Relaxed structures from a DFT study of Co on Mo's site in free-standing monolayer 2H-MoS2

They can include metastable forms and reference structures, such as a clean host or a free molecule. Learned potentials proposed many of the starting structures, and made any amorphous part.

A slab (CoMo35S72, net moment 3 μB), relaxed in rev-vdW-DF2:
108
Lattice="19.0201 0 0 -9.5101 16.4719 0 0 0 19" pbc="T T F"
S 3.159 1.824 7.935
S 6.336 1.829 7.932
S 9.508 1.829 7.932
S 12.677 1.83 7.932
S 15.843 1.832 7.929
S -1.585 4.586 7.924
S 1.579 4.582 7.927
S 4.752 4.573 7.932
S 7.923 4.574 7.932
S 11.093 4.575 7.932
S 14.263 4.579 7.932
S -3.171 7.323 7.931
S 0 7.325 7.932
S 3.17 7.321 7.933
S 6.339 7.32 7.932
S 9.509 7.32 7.932
S 12.679 7.32 7.932
S -4.754 10.064 7.931
S -1.584 10.067 7.932
S 1.586 10.068 7.932
S 4.756 10.068 7.932
S 7.923 10.064 7.932
S 11.097 10.062 7.932
S -6.331 12.806 7.924
S -3.166 12.809 7.932
S 0.002 12.812 7.932
S 3.173 12.813 7.934
S 6.343 12.818 7.929
S 9.508 12.804 7.929
S -4.752 15.548 7.927
S -1.585 15.557 7.933
S 1.587 15.557 7.932
S 4.762 15.557 7.929
S -0.005 1.795 7.985
S -7.958 15.569 7.985
S 7.987 15.593 7.983
Mo 6.337 -0.001 9.5
Mo 9.51 0 9.5
Mo 15.839 0.013 9.5
Co 0.231 0.134 9.501
Mo 4.751 2.743 9.5
Mo 7.922 2.743 9.5
Mo 11.092 2.745 9.5
Mo 14.26 2.748 9.5
Mo 1.573 2.767 9.5
Mo 17.402 2.771 9.5
Mo -3.17 5.495 9.5
Mo -0.002 5.495 9.5
Mo 3.168 5.489 9.5
Mo 6.337 5.489 9.5
Mo 9.508 5.49 9.5
Mo 12.679 5.492 9.5
Mo -4.755 8.236 9.5
Mo -1.586 8.238 9.5
Mo 1.585 8.238 9.5
Mo 4.755 8.236 9.5
Mo 7.923 8.234 9.5
Mo 11.095 8.234 9.5
Mo -6.336 10.979 9.5
Mo -3.169 10.98 9.5
Mo 0.001 10.982 9.5
Mo 3.171 10.982 9.5
Mo 6.339 10.984 9.5
Mo 9.51 10.975 9.5
Mo -4.752 13.723 9.5
Mo -1.583 13.726 9.5
Mo 1.586 13.727 9.5
Mo 4.76 13.73 9.5
Mo 7.932 13.71 9.5
Mo 11.101 13.685 9.5
Mo -6.327 16.451 9.5
Mo 3.172 16.47 9.5
S -0.005 1.796 11.016
S -7.957 15.569 11.016
S 7.989 15.594 11.016
S 3.16 1.824 11.064
S 6.336 1.829 11.068
S 9.508 1.83 11.068
S 12.677 1.83 11.068
S 15.843 1.832 11.071
S -1.585 4.586 11.076
S 1.579 4.583 11.073
S 4.752 4.573 11.067
S 7.923 4.574 11.067
S 11.093 4.575 11.067
S 14.263 4.579 11.068
S -3.171 7.323 11.069
S 0 7.325 11.068
S 3.17 7.321 11.067
S 6.339 7.319 11.068
S 9.509 7.32 11.067
S 12.68 7.32 11.068
S -4.754 10.064 11.069
S -1.584 10.067 11.068
S 1.586 10.068 11.068
S 4.756 10.068 11.068
S 7.923 10.063 11.068
S 11.097 10.062 11.068
S -6.331 12.806 11.076
S -3.166 12.809 11.068
S 0.002 12.812 11.068
S 3.173 12.813 11.067
S 6.344 12.818 11.071
S 9.508 12.804 11.071
S -4.752 15.548 11.073
S -1.585 15.557 11.067
S 1.587 15.557 11.068
S 4.762 15.557 11.072

A slab (CoMo80S162, net moment 3 μB), relaxed in r2SCAN+rVV10:
243
Lattice="28.5506 0 0 -14.2753 24.7256 0 0 0 19" pbc="T T F"
S 3.159 1.824 7.948
S 6.34 1.83 7.944
S 9.515 1.831 7.944
S 12.688 1.831 7.944
S 15.861 1.831 7.944
S 19.033 1.832 7.944
S 22.204 1.832 7.945
S 25.374 1.832 7.943
S -1.589 4.597 7.935
S 1.579 4.589 7.94
S 4.755 4.575 7.944
S 7.928 4.577 7.945
S 11.101 4.578 7.944
S 14.274 4.579 7.944
S 17.447 4.579 7.944
S 20.619 4.58 7.944
S 23.789 4.584 7.944
S -3.176 7.334 7.944
S -0.002 7.335 7.944
S 3.172 7.327 7.945
S 6.343 7.325 7.944
S 9.516 7.325 7.944
S 12.688 7.325 7.944
S 15.86 7.326 7.944
S 19.032 7.327 7.944
S 22.204 7.329 7.944
S -4.76 10.077 7.944
S -1.587 10.078 7.944
S 1.586 10.077 7.944
S 4.758 10.074 7.944
S 7.93 10.073 7.944
S 11.102 10.073 7.944
S 14.274 10.073 7.944
S 17.447 10.073 7.944
S 20.619 10.074 7.944
S -6.344 12.821 7.944
S -3.172 12.823 7.944
S 0 12.823 7.944
S 3.173 12.822 7.944
S 6.345 12.821 7.944
S 9.517 12.82 7.944
S 12.689 12.82 7.944
S 15.861 12.819 7.944
S 19.034 12.819 7.944
S -7.928 15.565 7.944
S -4.757 15.567 7.944
S -1.585 15.569 7.944
S 1.587 15.569 7.944
S 4.759 15.569 7.944
S 7.931 15.569 7.944
S 11.103 15.568 7.944
S 14.276 15.566 7.944
S 17.45 15.565 7.944
S -9.512 18.308 7.944
S -6.342 18.312 7.944
S -3.17 18.315 7.944
S 0.001 18.316 7.944
S 3.173 18.316 7.944
S 6.345 18.316 7.944
S 9.518 18.317 7.944
S 12.689 18.314 7.944
S 15.865 18.31 7.944
S -11.089 21.051 7.936
S -7.924 21.057 7.944
S -4.756 21.061 7.944
S -1.585 21.062 7.944
S 1.587 21.063 7.944
S 4.759 21.063 7.944
S 7.932 21.063 7.946
S 11.105 21.068 7.942
S 14.274 21.058 7.943
S -9.512 23.799 7.94
S -6.344 23.809 7.945
S -3.172 23.81 7.944
S 0 23.81 7.944
S 3.173 23.81 7.944
S 6.347 23.81 7.944
S 9.522 23.809 7.942
S -0.008 1.8 8
S -12.721 23.818 8
S 12.741 23.84 7.987
Mo 6.343 -0.002 9.5
Mo 9.517 0 9.5
Mo 12.689 0 9.5
Mo 15.862 0 9.5
Mo 19.035 0 9.5
Mo 22.208 -0.001 9.5
Mo 25.368 0.01 9.5
Co 0.224 0.13 9.501
Mo 4.753 2.744 9.5
Mo 7.927 2.745 9.5
Mo 11.101 2.747 9.5
Mo 14.274 2.747 9.5
Mo 17.447 2.747 9.5
Mo 20.618 2.748 9.5
Mo 1.571 2.772 9.5
Mo 23.788 2.752 9.5
Mo 26.934 2.782 9.5
Mo -3.175 5.504 9.5
Mo -0.003 5.504 9.5
Mo 3.17 5.494 9.5
Mo 6.341 5.493 9.5
Mo 9.515 5.493 9.5
Mo 12.688 5.494 9.5
Mo 15.86 5.494 9.5
Mo 19.033 5.495 9.5
Mo 22.204 5.498 9.5
Mo -4.761 8.247 9.5
Mo -1.589 8.248 9.5
Mo 1.586 8.246 9.5
Mo 4.758 8.242 9.5
Mo 7.929 8.24 9.5
Mo 11.102 8.241 9.5
Mo 14.274 8.241 9.5
Mo 17.446 8.242 9.5
Mo 20.618 8.244 9.5
Mo -6.346 10.991 9.5
Mo -3.173 10.992 9.5
Mo 0 10.992 9.5
Mo 3.173 10.99 9.5
Mo 6.344 10.989 9.5
Mo 9.516 10.988 9.5
Mo 12.688 10.988 9.5
Mo 15.861 10.988 9.5
Mo 19.033 10.989 9.5
Mo -7.93 13.735 9.5
Mo -4.758 13.737 9.5
Mo -1.586 13.738 9.5
Mo 1.587 13.737 9.5
Mo 4.759 13.737 9.5
Mo 7.931 13.737 9.5
Mo 11.103 13.736 9.5
Mo 14.275 13.735 9.5
Mo 17.448 13.734 9.5
Mo -9.514 16.479 9.5
Mo -6.342 16.481 9.5
Mo -3.171 16.483 9.5
Mo 0.001 16.484 9.5
Mo 3.173 16.484 9.5
Mo 6.345 16.484 9.5
Mo 9.517 16.485 9.5
Mo 12.689 16.482 9.5
Mo 15.864 16.48 9.5
Mo -11.096 19.224 9.5
Mo -7.927 19.226 9.5
Mo -4.756 19.23 9.5
Mo -1.585 19.231 9.5
Mo 1.587 19.231 9.5
Mo 4.759 19.231 9.5
Mo 7.932 19.231 9.5
Mo 11.103 19.233 9.5
Mo 14.278 19.225 9.5
Mo 15.876 21.935 9.5
Mo -9.51 21.97 9.5
Mo -6.341 21.976 9.5
Mo -3.171 21.978 9.5
Mo 0.001 21.978 9.5
Mo 3.173 21.978 9.5
Mo 6.345 21.979 9.5
Mo 9.521 21.981 9.5
Mo 12.693 21.964 9.5
Mo -11.09 24.7 9.5
S -0.008 1.801 11.001
S -12.72 23.818 11.001
S 12.743 23.841 11.012
S 3.159 1.824 11.052
S 6.339 1.83 11.055
S 9.515 1.831 11.056
S 12.688 1.831 11.055
S 15.861 1.831 11.056
S 19.033 1.832 11.056
S 22.204 1.832 11.056
S 25.374 1.832 11.057
S -1.589 4.597 11.064
S 1.579 4.589 11.059
S 4.755 4.575 11.055
S 7.928 4.577 11.055
S 11.101 4.578 11.056
S 14.274 4.579 11.056
S 17.447 4.579 11.055
S 20.619 4.58 11.055
S 23.789 4.585 11.056
S -3.176 7.334 11.056
S -0.002 7.335 11.056
S 3.172 7.327 11.055
S 6.343 7.325 11.055
S 9.516 7.325 11.056
S 12.688 7.325 11.056
S 15.86 7.326 11.056
S 19.032 7.327 11.056
S 22.204 7.329 11.056
S -4.76 10.077 11.056
S -1.587 10.078 11.056
S 1.586 10.076 11.056
S 4.758 10.074 11.055
S 7.93 10.073 11.055
S 11.102 10.073 11.056
S 14.274 10.073 11.056
S 17.447 10.073 11.056
S 20.619 10.074 11.056
S -6.344 12.821 11.056
S -3.172 12.823 11.056
S 0 12.823 11.056
S 3.173 12.822 11.056
S 6.345 12.821 11.056
S 9.517 12.82 11.056
S 12.689 12.82 11.055
S 15.861 12.819 11.056
S 19.034 12.819 11.056
S -7.928 15.565 11.056
S -4.757 15.567 11.056
S -1.585 15.569 11.056
S 1.587 15.569 11.056
S 4.759 15.569 11.056
S 7.931 15.569 11.055
S 11.103 15.568 11.056
S 14.276 15.566 11.055
S 17.45 15.565 11.056
S -9.512 18.308 11.056
S -6.342 18.312 11.056
S -3.17 18.315 11.056
S 0.001 18.316 11.056
S 3.173 18.316 11.056
S 6.345 18.316 11.056
S 9.518 18.317 11.056
S 12.689 18.313 11.056
S 15.865 18.31 11.056
S -11.089 21.051 11.065
S -7.924 21.057 11.056
S -4.756 21.061 11.056
S -1.585 21.062 11.056
S 1.587 21.063 11.056
S 4.759 21.063 11.056
S 7.932 21.063 11.055
S 11.106 21.068 11.058
S 14.274 21.058 11.057
S -9.512 23.799 11.06
S -6.344 23.809 11.055
S -3.172 23.81 11.055
S 0 23.81 11.056
S 3.173 23.81 11.055
S 6.347 23.81 11.056
S 9.523 23.809 11.058

A slab (CoMo35S72, charge -1, net moment 4 μB), relaxed in rev-vdW-DF2:
108
Lattice="19.0201 0 0 -9.5101 16.4719 0 0 0 19" pbc="T T F"
S 3.128 1.806 7.943
S 6.322 1.824 7.933
S 9.503 1.827 7.934
S 12.677 1.829 7.935
S 15.845 1.837 7.933
S -0.024 1.862 7.946
S -1.596 4.602 7.926
S 1.574 4.59 7.932
S 4.74 4.563 7.933
S 7.915 4.57 7.933
S 11.089 4.573 7.934
S 14.261 4.58 7.933
S -3.171 7.33 7.93
S -0.001 7.333 7.93
S 3.167 7.325 7.932
S 6.333 7.316 7.933
S 9.505 7.317 7.934
S 12.678 7.319 7.933
S -4.747 10.061 7.93
S -1.58 10.069 7.931
S 1.589 10.071 7.932
S 4.757 10.071 7.933
S 7.922 10.063 7.934
S 11.097 10.06 7.933
S -6.322 12.789 7.925
S -3.16 12.804 7.93
S 0.006 12.812 7.932
S 3.177 12.815 7.935
S 6.35 12.822 7.933
S 9.513 12.804 7.931
S -7.908 15.519 7.942
S -4.748 15.54 7.932
S -1.583 15.553 7.932
S 1.59 15.556 7.933
S 4.769 15.561 7.934
S 7.985 15.591 7.969
Mo 15.851 0.017 9.501
Co 0.108 0.061 9.5
Mo 4.731 2.731 9.499
Mo 7.912 2.739 9.499
Mo 11.088 2.742 9.501
Mo 1.538 2.766 9.499
Mo 14.259 2.75 9.501
Mo 17.404 2.786 9.501
Mo -3.175 5.508 9.5
Mo -0.008 5.509 9.5
Mo 3.164 5.495 9.499
Mo 6.328 5.483 9.499
Mo 9.502 5.486 9.5
Mo 12.675 5.491 9.5
Mo -4.754 8.237 9.5
Mo -1.585 8.243 9.5
Mo 1.584 8.243 9.5
Mo 4.752 8.238 9.5
Mo 7.919 8.231 9.5
Mo 11.093 8.231 9.5
Mo -6.328 10.968 9.5
Mo -3.164 10.978 9.5
Mo 0.004 10.984 9.5
Mo 3.172 10.984 9.501
Mo 6.339 10.986 9.5
Mo 9.511 10.973 9.5
Mo -4.743 13.71 9.499
Mo -1.579 13.722 9.5
Mo 1.589 13.727 9.501
Mo 4.763 13.731 9.501
Mo 7.941 13.718 9.501
Mo 11.114 13.679 9.499
Mo -6.346 16.421 9.499
Mo -3.17 16.465 9.499
Mo 0.001 16.469 9.5
Mo 3.173 16.469 9.501
S 7.986 15.591 11.033
S 3.128 1.806 11.056
S 6.322 1.824 11.066
S 9.502 1.827 11.067
S 12.676 1.829 11.068
S 15.845 1.837 11.069
S -0.023 1.864 11.057
S -1.595 4.603 11.075
S 1.574 4.59 11.067
S 4.74 4.563 11.066
S 7.914 4.569 11.066
S 11.089 4.573 11.067
S 14.261 4.581 11.068
S -3.171 7.33 11.07
S -0.001 7.334 11.069
S 3.167 7.324 11.067
S 6.333 7.315 11.066
S 9.505 7.317 11.066
S 12.678 7.32 11.067
S -4.747 10.061 11.07
S -1.58 10.069 11.069
S 1.588 10.071 11.069
S 4.757 10.07 11.068
S 7.922 10.063 11.067
S 11.097 10.06 11.067
S -6.322 12.789 11.074
S -3.16 12.804 11.069
S 0.006 12.812 11.069
S 3.176 12.815 11.067
S 6.351 12.821 11.069
S 9.514 12.803 11.069
S -7.908 15.52 11.055
S -4.748 15.54 11.066
S -1.584 15.553 11.067
S 1.589 15.556 11.068
S 4.769 15.561 11.069

A slab (CoMo80S162, charge -1, net moment 4 μB), relaxed in r2SCAN+rVV10:
243
Lattice="28.5506 0 0 -14.2753 24.7256 0 0 0 19" pbc="T T F"
S 6.327 1.824 7.945
S 9.508 1.827 7.945
S 12.685 1.829 7.945
S 15.86 1.83 7.945
S 19.034 1.831 7.945
S 22.208 1.832 7.946
S 25.38 1.836 7.947
S -1.599 4.617 7.939
S 1.574 4.602 7.946
S 4.743 4.567 7.945
S 7.919 4.572 7.945
S 11.095 4.575 7.945
S 14.271 4.577 7.945
S 17.446 4.577 7.945
S 20.619 4.58 7.945
S 23.79 4.587 7.945
S -3.178 7.346 7.943
S -0.005 7.349 7.942
S 3.167 7.333 7.944
S 6.336 7.32 7.945
S 9.51 7.321 7.945
S 12.684 7.323 7.945
S 15.858 7.324 7.945
S 19.032 7.326 7.945
S 22.204 7.332 7.945
S -4.76 10.083 7.944
S -1.588 10.087 7.944
S 1.585 10.084 7.944
S 4.756 10.076 7.944
S 7.927 10.07 7.945
S 11.099 10.071 7.945
S 14.272 10.071 7.945
S 17.446 10.072 7.945
S 20.619 10.075 7.945
S -6.342 12.822 7.944
S -3.17 12.827 7.943
S 0.002 12.828 7.944
S 3.173 12.825 7.944
S 6.344 12.822 7.945
S 9.515 12.82 7.945
S 12.687 12.82 7.945
S 15.86 12.819 7.945
S 19.035 12.819 7.945
S -7.923 15.562 7.944
S -4.752 15.567 7.943
S -1.581 15.571 7.944
S 1.589 15.571 7.944
S 4.76 15.57 7.944
S 7.931 15.569 7.945
S 11.102 15.569 7.945
S 14.276 15.567 7.945
S 17.451 15.563 7.945
S -9.502 18.3 7.942
S -6.332 18.308 7.943
S -3.165 18.313 7.944
S 0.004 18.316 7.944
S 3.174 18.316 7.944
S 6.345 18.316 7.944
S 9.518 18.318 7.945
S 12.69 18.316 7.946
S 15.868 18.309 7.945
S -11.077 21.032 7.938
S -7.914 21.047 7.942
S -4.75 21.057 7.944
S -1.582 21.061 7.944
S 1.589 21.063 7.944
S 4.76 21.063 7.944
S 7.932 21.063 7.946
S 11.107 21.067 7.946
S 14.28 21.062 7.946
S -9.503 23.788 7.945
S -6.341 23.802 7.944
S -3.171 23.807 7.944
S 0.001 23.809 7.945
S 3.173 23.809 7.945
S 6.347 23.809 7.945
S 9.523 23.811 7.947
S 3.13 1.807 7.955
S -0.023 1.872 7.961
S -12.664 23.768 7.957
S 12.718 23.826 7.97
Co 0.067 0.038 9.5
Mo 12.689 -0.002 9.5
Mo 15.861 -0.001 9.5
Mo 19.034 -0.001 9.5
Mo 22.207 -0.002 9.501
Mo 25.375 0.009 9.501
Mo 4.735 2.734 9.499
Mo 7.918 2.74 9.5
Mo 11.096 2.744 9.5
Mo 14.272 2.745 9.5
Mo 17.446 2.746 9.5
Mo 20.619 2.748 9.5
Mo -1.609 2.798 9.501
Mo 1.54 2.776 9.499
Mo 23.791 2.755 9.501
Mo -3.18 5.521 9.5
Mo -0.01 5.524 9.5
Mo 3.166 5.502 9.499
Mo 6.332 5.487 9.499
Mo 9.508 5.489 9.5
Mo 12.683 5.491 9.5
Mo 15.858 5.493 9.5
Mo 19.032 5.495 9.5
Mo 22.204 5.5 9.5
Mo 4.754 8.245 9.5
Mo 7.924 8.238 9.5
Mo 11.097 8.238 9.5
Mo 14.271 8.239 9.5
Mo 17.445 8.241 9.5
Mo 20.617 8.245 9.5
Mo -4.763 8.255 9.5
Mo -1.59 8.261 9.5
Mo 1.583 8.256 9.5
Mo -6.345 10.993 9.5
Mo -3.173 10.999 9.5
Mo 0 11 9.5
Mo 3.172 10.995 9.5
Mo 6.342 10.99 9.5
Mo 9.513 10.987 9.5
Mo 12.686 10.987 9.5
Mo 15.859 10.987 9.5
Mo 19.033 10.988 9.5
Mo -7.927 13.734 9.5
Mo -4.755 13.738 9.5
Mo -1.583 13.742 9.5
Mo 1.588 13.742 9.5
Mo 4.759 13.739 9.5
Mo 7.93 13.737 9.5
Mo 11.101 13.736 9.5
Mo 14.274 13.734 9.5
Mo 17.449 13.733 9.5
Mo -9.507 16.474 9.5
Mo -6.336 16.478 9.5
Mo -3.166 16.483 9.5
Mo 0.004 16.486 9.5
Mo 3.174 16.486 9.5
Mo 6.345 16.485 9.5
Mo 9.516 16.485 9.5
Mo 12.689 16.483 9.5
Mo 15.865 16.478 9.5
Mo -11.084 19.211 9.5
Mo -7.917 19.218 9.5
Mo -4.749 19.226 9.5
Mo -1.581 19.23 9.5
Mo 1.589 19.232 9.5
Mo 4.759 19.231 9.5
Mo 7.93 19.231 9.5
Mo 11.102 19.232 9.5
Mo 14.281 19.226 9.5
Mo -12.657 21.933 9.499
Mo -9.496 21.954 9.499
Mo -6.334 21.969 9.5
Mo -3.167 21.975 9.5
Mo 0.003 21.977 9.5
Mo 3.173 21.978 9.5
Mo 6.344 21.978 9.501
Mo 9.517 21.978 9.501
Mo 12.696 21.97 9.501
Mo -11.101 24.672 9.499
Mo -7.927 24.716 9.499
Mo -4.758 24.721 9.5
S 3.13 1.807 11.043
S -0.022 1.874 11.042
S -12.664 23.77 11.04
S 12.719 23.827 11.031
S 6.326 1.824 11.054
S 9.508 1.827 11.055
S 12.685 1.829 11.055
S 15.86 1.83 11.055
S 19.034 1.831 11.055
S 22.208 1.833 11.056
S 25.381 1.836 11.055
S -1.599 4.618 11.062
S 1.575 4.602 11.053
S 4.743 4.567 11.054
S 7.919 4.572 11.054
S 11.095 4.575 11.055
S 14.271 4.577 11.055
S 17.446 4.577 11.055
S 20.619 4.58 11.055
S 23.79 4.588 11.056
S -3.178 7.347 11.058
S -0.005 7.349 11.058
S 3.167 7.333 11.055
S 6.336 7.32 11.054
S 9.51 7.321 11.055
S 12.684 7.323 11.055
S 15.858 7.324 11.055
S 19.032 7.326 11.055
S 22.204 7.332 11.055
S -4.76 10.083 11.057
S -1.588 10.087 11.057
S 1.585 10.084 11.056
S 4.756 10.076 11.056
S 7.927 10.07 11.055
S 11.099 10.071 11.055
S 14.272 10.071 11.055
S 17.446 10.072 11.055
S 20.619 10.075 11.056
S -6.342 12.822 11.056
S -3.17 12.827 11.057
S 0.002 12.828 11.057
S 3.173 12.825 11.056
S 6.344 12.822 11.056
S 9.515 12.82 11.055
S 12.687 12.82 11.055
S 15.86 12.819 11.055
S 19.035 12.819 11.056
S -7.923 15.562 11.057
S -4.752 15.567 11.057
S -1.581 15.571 11.057
S 1.589 15.571 11.056
S 4.76 15.57 11.056
S 7.931 15.569 11.055
S 11.102 15.569 11.055
S 14.276 15.567 11.055
S 17.451 15.563 11.055
S -9.502 18.301 11.057
S -6.332 18.308 11.057
S -3.165 18.313 11.057
S 0.004 18.316 11.056
S 3.174 18.316 11.056
S 6.345 18.316 11.056
S 9.518 18.317 11.056
S 12.691 18.316 11.055
S 15.868 18.309 11.055
S -11.076 21.033 11.061
S -7.914 21.047 11.058
S -4.75 21.057 11.057
S -1.582 21.061 11.056
S 1.589 21.063 11.056
S 4.76 21.063 11.056
S 7.931 21.063 11.056
S 11.107 21.067 11.055
S 14.281 21.062 11.054
S -9.503 23.788 11.053
S -6.341 23.802 11.055
S -3.171 23.807 11.056
S 0.001 23.809 11.056
S 3.173 23.809 11.055
S 6.347 23.809 11.056
S 9.523 23.811 11.056

A slab (CoMo35S72, charge -2, net moment 5 μB), relaxed in rev-vdW-DF2:
108
Lattice="19.0201 0 0 -9.5101 16.4719 0 0 0 19" pbc="T T F"
S 3.159 1.825 7.937
S 6.337 1.825 7.933
S 9.511 1.827 7.933
S 12.684 1.825 7.935
S 15.862 1.823 7.94
S -1.582 4.589 7.927
S 1.581 4.589 7.926
S 4.749 4.575 7.933
S 7.923 4.574 7.933
S 11.098 4.574 7.934
S 14.271 4.574 7.934
S -3.167 7.326 7.93
S 0 7.33 7.93
S 3.166 7.326 7.93
S 6.337 7.323 7.933
S 9.51 7.324 7.934
S 12.683 7.322 7.933
S -4.749 10.067 7.93
S -1.582 10.068 7.929
S 1.583 10.068 7.929
S 4.749 10.067 7.93
S 7.923 10.072 7.934
S 11.097 10.072 7.934
S -6.327 12.808 7.927
S -3.162 12.807 7.93
S 0 12.808 7.929
S 3.162 12.807 7.931
S 6.327 12.808 7.928
S 9.51 12.825 7.938
S -4.745 15.547 7.926
S 4.745 15.547 7.928
S -1.582 15.551 7.93
S 1.582 15.551 7.931
S 0 1.833 7.954
S -7.922 15.554 7.952
S 7.922 15.556 7.955
Co 0.001 0 9.501
Mo 4.751 2.743 9.498
Mo 7.924 2.742 9.499
Mo 11.096 2.742 9.499
Mo 14.269 2.743 9.5
Mo -1.591 2.776 9.5
Mo 1.592 2.776 9.499
Mo -3.164 5.502 9.499
Mo 0 5.506 9.499
Mo 3.164 5.502 9.498
Mo 6.336 5.491 9.498
Mo 9.51 5.491 9.499
Mo 12.684 5.491 9.499
Mo -4.75 8.239 9.499
Mo -1.583 8.243 9.499
Mo 1.583 8.243 9.499
Mo 4.75 8.239 9.499
Mo 7.923 8.239 9.499
Mo 11.098 8.239 9.499
Mo -6.328 10.98 9.499
Mo -3.163 10.979 9.499
Mo 0 10.981 9.499
Mo 3.164 10.979 9.499
Mo 6.327 10.981 9.5
Mo 9.51 10.986 9.499
Mo -7.903 13.707 9.499
Mo -4.742 13.719 9.499
Mo -1.58 13.722 9.499
Mo 1.58 13.722 9.5
Mo 4.742 13.719 9.501
Mo 7.904 13.707 9.501
Mo -6.312 16.463 9.498
Mo -3.163 16.461 9.498
Mo 0 16.467 9.499
Mo 3.163 16.461 9.5
Mo 6.311 16.462 9.502
S 0 1.835 11.046
S -7.921 15.555 11.046
S 7.923 15.556 11.048
S 3.159 1.824 11.06
S 6.336 1.826 11.064
S 9.51 1.827 11.065
S 12.684 1.826 11.065
S 15.862 1.824 11.062
S -1.581 4.59 11.072
S 1.582 4.589 11.071
S 4.749 4.575 11.064
S 7.922 4.574 11.063
S 11.097 4.574 11.064
S 14.271 4.575 11.065
S -3.167 7.326 11.068
S 0 7.33 11.068
S 3.166 7.326 11.067
S 6.337 7.322 11.064
S 9.51 7.324 11.064
S 12.683 7.322 11.065
S -4.749 10.066 11.067
S -1.582 10.068 11.068
S 1.582 10.068 11.068
S 4.749 10.066 11.068
S 7.923 10.071 11.065
S 11.098 10.071 11.064
S -6.327 12.808 11.072
S -3.162 12.807 11.068
S 0 12.808 11.069
S 3.162 12.806 11.069
S 6.327 12.808 11.072
S 9.511 12.824 11.062
S -4.746 15.547 11.071
S 4.744 15.547 11.074
S -1.583 15.551 11.068
S 1.581 15.551 11.068
